Relaxed surfaces of CoS2 (P-3m1)

Miller indices refer to the conventional cell with roughly a = 3.2 Å, c = 5.3 Å. A slab's termination, or an adsorbate's site, needn't be the most stable one. Unless it was free, the lattice is the bulk crystal's, which may come from another functional.

A (0001) slab (3 Co and 6 S atoms), relaxed in r2SCAN+rVV10:
9
Lattice="3.2885 0 0 -1.6442 2.8479 0 0 0 25.9063" pbc="T T F"
S 1.644 0.949 6.941
Co 0 0 8.175
S 0 1.899 9.321
S 1.644 0.949 11.782
Co 0 0 12.953
S 0 1.899 14.125
S 1.644 0.949 16.585
Co 0 0 17.732
S 0 1.899 18.965
